Relaxed surfaces of RbTa3Mo6N36Si18 (P-6m2)

Miller indices refer to the conventional cell with roughly a = 8.7 Å, c = 12.5 Å. A slab's termination, or an adsorbate's site, needn't be the most stable one. Unless it was free, the lattice is the bulk crystal's, which may come from another functional.

A (0001) slab with O added as an adsorbate (12 Mo, 72 N, 1 O, 2 Rb, 36 Si and 6 Ta atoms), relaxed in RPBE with the first 73 atoms held:
129
Lattice="8.8281 0 0 0 15.2908 0 0 0 28.8877" pbc="T T F"
Rb 0 15.285 7.046
N 1.461 0.842 9.654
N 4.414 0.849 9.66
N 7.367 0.842 9.654
N 0 3.388 9.66
N 2.942 3.393 9.656
N 5.886 3.393 9.656
N 1.469 5.942 9.654
N 4.414 5.945 9.652
N 7.359 5.942 9.654
N 0 8.497 9.658
N 2.943 8.497 9.655
N 5.886 8.497 9.655
N 1.47 11.049 9.662
N 7.358 11.049 9.662
N 4.414 11.051 9.663
N 0 13.606 9.657
N 2.939 13.598 9.669
N 5.889 13.598 9.669
Si 0 1.711 10.236
Si 2.947 1.704 10.201
Si 5.881 1.704 10.201
Si 1.474 4.25 10.19
Si 7.354 4.25 10.19
Si 4.414 4.25 10.184
Si 0 6.796 10.181
Si 2.942 6.795 10.176
Si 5.886 6.795 10.176
Si 1.472 9.342 10.186
Si 4.414 9.345 10.181
Si 7.356 9.342 10.186
Si 0 11.885 10.203
Si 2.943 11.89 10.2
Si 5.885 11.89 10.2
Si 1.48 14.436 10.241
Si 4.414 14.444 10.209
Si 7.348 14.436 10.241
N 2.929 1.688 11.94
N 5.899 1.688 11.94
N 1.479 4.237 11.933
N 7.349 4.237 11.933
N 4.414 4.252 11.929
N 0 6.806 11.928
N 2.931 6.789 11.922
N 5.897 6.789 11.922
N 1.478 9.344 11.932
N 7.35 9.344 11.932
N 4.414 9.361 11.927
N 0 11.911 11.943
N 2.932 11.893 11.943
N 5.896 11.893 11.943
N 4.414 14.453 11.948
N 0 1.702 11.959
N 1.477 14.438 11.964
N 7.351 14.438 11.964
Ta 0 0 13.222
Mo 2.945 0.001 13.208
Mo 5.884 0.001 13.208
Mo 1.473 2.55 13.201
Ta 4.414 2.548 13.194
Mo 7.355 2.55 13.201
Ta 0 5.097 13.186
Mo 2.942 5.095 13.18
Mo 5.886 5.095 13.18
Mo 1.469 7.646 13.18
Ta 4.414 7.645 13.166
Mo 7.359 7.646 13.18
Ta 0 10.194 13.194
Mo 2.941 10.195 13.187
Mo 5.887 10.195 13.187
Mo 1.472 12.74 13.207
Ta 4.414 12.742 13.202
Mo 7.357 12.74 13.207
N 7.307 9.315 14.275
N 1.481 4.246 14.438
N 4.413 4.265 14.434
N 7.345 4.25 14.442
N 0.012 6.819 14.443
N 2.938 6.794 14.425
N 5.889 6.79 14.427
N 1.482 9.326 14.443
N 4.41 9.352 14.424
N 0 1.716 14.457
N 2.936 1.697 14.45
N 5.894 1.696 14.45
N 2.937 11.879 14.454
N 5.908 11.887 14.458
N 8.82 11.906 14.458
N 1.486 14.434 14.46
N 7.343 14.435 14.461
N 4.413 14.452 14.454
Si 0.001 1.704 16.212
Si 2.944 1.701 16.206
Si 5.888 1.702 16.207
Si 1.472 4.26 16.193
Si 4.416 4.258 16.19
Si 7.357 4.261 16.198
Si 2.943 6.802 16.178
Si 5.901 6.83 16.183
Si 8.819 6.84 16.209
Si 1.445 9.339 16.21
Si 4.446 9.341 16.172
Si 2.945 11.883 16.209
Si 5.916 11.861 16.224
Si 8.81 11.866 16.227
Si 1.472 14.435 16.215
Si 4.42 14.435 16.21
Si 7.357 14.434 16.218
N 1.473 0.85 16.721
N 4.416 0.85 16.718
N 7.358 0.851 16.723
N 0.001 3.41 16.713
N 2.946 3.406 16.708
N 5.885 3.406 16.711
N 1.472 5.957 16.698
N 4.42 5.959 16.701
N 7.357 5.961 16.707
N 2.954 8.501 16.7
N 1.473 11.037 16.72
N 4.421 11.031 16.723
N 0.003 13.587 16.718
N 2.948 13.584 16.723
N 5.885 13.582 16.719
N 0.016 8.498 16.784
N 5.866 8.489 16.758
N 7.366 11.05 16.788
Si 7.366 9.345 17.451
O 7.249 9.292 19.022
Rb 4.906 8.562 19.847

A (0001) slab with O added as an adsorbate (12 Mo, 72 N, 1 O, 2 Rb, 36 Si and 6 Ta atoms), relaxed in RPBE with the first 73 atoms held:
129
Lattice="8.8281 0 0 0 15.2908 0 0 0 28.8877" pbc="T T F"
Rb 0 15.285 7.046
N 1.461 0.842 9.654
N 4.414 0.849 9.66
N 7.367 0.842 9.654
N 0 3.388 9.66
N 2.942 3.393 9.656
N 5.886 3.393 9.656
N 1.469 5.942 9.654
N 4.414 5.945 9.652
N 7.359 5.942 9.654
N 0 8.497 9.658
N 2.943 8.497 9.655
N 5.886 8.497 9.655
N 1.47 11.049 9.662
N 7.358 11.049 9.662
N 4.414 11.051 9.663
N 0 13.606 9.657
N 2.939 13.598 9.669
N 5.889 13.598 9.669
Si 0 1.711 10.236
Si 2.947 1.704 10.201
Si 5.881 1.704 10.201
Si 1.474 4.25 10.19
Si 7.354 4.25 10.19
Si 4.414 4.25 10.184
Si 0 6.796 10.181
Si 2.942 6.795 10.176
Si 5.886 6.795 10.176
Si 1.472 9.342 10.186
Si 4.414 9.345 10.181
Si 7.356 9.342 10.186
Si 0 11.885 10.203
Si 2.943 11.89 10.2
Si 5.885 11.89 10.2
Si 1.48 14.436 10.241
Si 4.414 14.444 10.209
Si 7.348 14.436 10.241
N 2.929 1.688 11.94
N 5.899 1.688 11.94
N 1.479 4.237 11.933
N 7.349 4.237 11.933
N 4.414 4.252 11.929
N 0 6.806 11.928
N 2.931 6.789 11.922
N 5.897 6.789 11.922
N 1.478 9.344 11.932
N 7.35 9.344 11.932
N 4.414 9.361 11.927
N 0 11.911 11.943
N 2.932 11.893 11.943
N 5.896 11.893 11.943
N 4.414 14.453 11.948
N 0 1.702 11.959
N 1.477 14.438 11.964
N 7.351 14.438 11.964
Ta 0 0 13.222
Mo 2.945 0.001 13.208
Mo 5.884 0.001 13.208
Mo 1.473 2.55 13.201
Ta 4.414 2.548 13.194
Mo 7.355 2.55 13.201
Ta 0 5.097 13.186
Mo 2.942 5.095 13.18
Mo 5.886 5.095 13.18
Mo 1.469 7.646 13.18
Ta 4.414 7.645 13.166
Mo 7.359 7.646 13.18
Ta 0 10.194 13.194
Mo 2.941 10.195 13.187
Mo 5.887 10.195 13.187
Mo 1.472 12.74 13.207
Ta 4.414 12.742 13.202
Mo 7.357 12.74 13.207
N 0 6.854 14.27
N 2.935 1.697 14.45
N 5.894 1.696 14.449
N 1.492 4.251 14.442
N 4.413 4.265 14.434
N 7.337 4.253 14.447
N 2.933 6.779 14.424
N 5.895 6.777 14.435
N 1.483 9.34 14.444
N 4.412 9.346 14.436
N 7.345 9.342 14.442
N 2.932 11.883 14.446
N 5.895 11.883 14.446
N 0 1.721 14.459
N 0 11.897 14.451
N 1.483 14.435 14.462
N 7.346 14.435 14.462
N 4.414 14.452 14.455
Si 0.001 1.71 16.213
Si 2.943 1.702 16.204
Si 5.889 1.705 16.204
Si 1.465 4.279 16.201
Si 4.418 4.253 16.188
Si 7.368 4.285 16.216
Si 2.915 6.785 16.172
Si 5.919 6.787 16.2
Si 1.447 9.307 16.206
Si 4.414 9.332 16.192
Si 7.374 9.309 16.206
Si -0.001 11.881 16.209
Si 2.938 11.879 16.203
Si 5.889 11.879 16.203
Si 1.472 14.437 16.216
Si 4.414 14.437 16.211
Si 7.356 14.438 16.216
N 1.472 0.851 16.724
N 4.415 0.85 16.718
N 7.358 0.852 16.723
N 0.004 3.412 16.718
N 2.944 3.403 16.712
N 5.887 3.404 16.705
N 4.411 5.953 16.702
N 2.941 8.478 16.713
N 5.884 8.486 16.708
N 1.47 11.027 16.708
N 4.413 11.031 16.711
N 7.356 11.029 16.707
N 0 13.586 16.725
N 2.944 13.582 16.721
N 5.884 13.582 16.721
N 1.501 5.935 16.777
N 7.347 5.944 16.782
N 8.824 8.492 16.758
Si 8.824 6.796 17.446
O 0.103 6.774 19.018
Rb 2.478 6.161 19.855

A (0001) slab (12 Mo, 72 N, 2 Rb, 36 Si and 6 Ta atoms), relaxed in RPBE with the first 73 atoms held:
128
Lattice="8.8281 0 0 0 15.2908 0 0 0 28.8877" pbc="T T F"
Rb 0 15.285 7.046
N 1.461 0.842 9.654
N 4.414 0.849 9.66
N 7.367 0.842 9.654
N 0 3.388 9.66
N 2.942 3.393 9.656
N 5.886 3.393 9.656
N 1.469 5.942 9.654
N 4.414 5.945 9.652
N 7.359 5.942 9.654
N 0 8.497 9.658
N 2.943 8.497 9.655
N 5.886 8.497 9.655
N 1.47 11.049 9.662
N 7.358 11.049 9.662
N 4.414 11.051 9.663
N 0 13.606 9.657
N 2.939 13.598 9.669
N 5.889 13.598 9.669
Si 0 1.711 10.236
Si 2.947 1.704 10.201
Si 5.881 1.704 10.201
Si 1.474 4.25 10.19
Si 7.354 4.25 10.19
Si 4.414 4.25 10.184
Si 0 6.796 10.181
Si 2.942 6.795 10.176
Si 5.886 6.795 10.176
Si 1.472 9.342 10.186
Si 4.414 9.345 10.181
Si 7.356 9.342 10.186
Si 0 11.885 10.203
Si 2.943 11.89 10.2
Si 5.885 11.89 10.2
Si 1.48 14.436 10.241
Si 4.414 14.444 10.209
Si 7.348 14.436 10.241
N 2.929 1.688 11.94
N 5.899 1.688 11.94
N 1.479 4.237 11.933
N 7.349 4.237 11.933
N 4.414 4.252 11.929
N 0 6.806 11.928
N 2.931 6.789 11.922
N 5.897 6.789 11.922
N 1.478 9.344 11.932
N 7.35 9.344 11.932
N 4.414 9.361 11.927
N 0 11.911 11.943
N 2.932 11.893 11.943
N 5.896 11.893 11.943
N 4.414 14.453 11.948
N 0 1.702 11.959
N 1.477 14.438 11.964
N 7.351 14.438 11.964
Ta 0 0 13.222
Mo 2.945 0.001 13.208
Mo 5.884 0.001 13.208
Mo 1.473 2.55 13.201
Ta 4.414 2.548 13.194
Mo 7.355 2.55 13.201
Ta 0 5.097 13.186
Mo 2.942 5.095 13.18
Mo 5.886 5.095 13.18
Mo 1.469 7.646 13.18
Ta 4.414 7.645 13.166
Mo 7.359 7.646 13.18
Ta 0 10.194 13.194
Mo 2.941 10.195 13.187
Mo 5.887 10.195 13.187
Mo 1.472 12.74 13.207
Ta 4.414 12.742 13.202
Mo 7.357 12.74 13.207
N 1.482 4.248 14.444
N 7.346 4.247 14.444
N 4.414 4.266 14.444
N 0 6.807 14.439
N 2.938 6.793 14.424
N 5.891 6.793 14.424
N 1.484 9.333 14.447
N 4.415 9.348 14.428
N 7.343 9.333 14.448
N 0 1.715 14.461
N 2.936 1.698 14.454
N 5.892 1.698 14.455
N 0 11.897 14.458
N 2.935 11.882 14.454
N 5.893 11.882 14.454
N 1.483 14.434 14.465
N 7.345 14.434 14.465
N 4.414 14.451 14.459
Si 2.934 6.791 16.146
Si 5.895 6.791 16.147
Si 0 1.699 16.207
Si 2.942 1.697 16.202
Si 5.886 1.697 16.202
Si 1.471 4.244 16.188
Si 4.414 4.24 16.185
Si 7.357 4.244 16.187
Si 0 6.798 16.179
Si 1.467 9.349 16.186
Si 7.361 9.349 16.187
Si 4.414 9.356 16.151
Si 0 11.895 16.204
Si 2.94 11.894 16.198
Si 5.887 11.895 16.198
Si 1.472 14.44 16.212
Si 4.414 14.441 16.207
Si 7.356 14.44 16.212
N 1.471 0.851 16.732
N 4.414 0.851 16.729
N 7.357 0.851 16.732
N 0 3.406 16.725
N 2.944 3.403 16.725
N 5.884 3.403 16.725
N 1.476 5.952 16.718
N 4.414 5.961 16.731
N 7.353 5.952 16.718
N 0 8.494 16.73
N 2.954 8.488 16.732
N 5.874 8.487 16.735
N 1.472 11.038 16.731
N 4.414 11.033 16.727
N 7.356 11.038 16.734
N 0 13.59 16.735
N 2.945 13.587 16.734
N 5.883 13.587 16.733
Rb 4.402 7.652 19.338
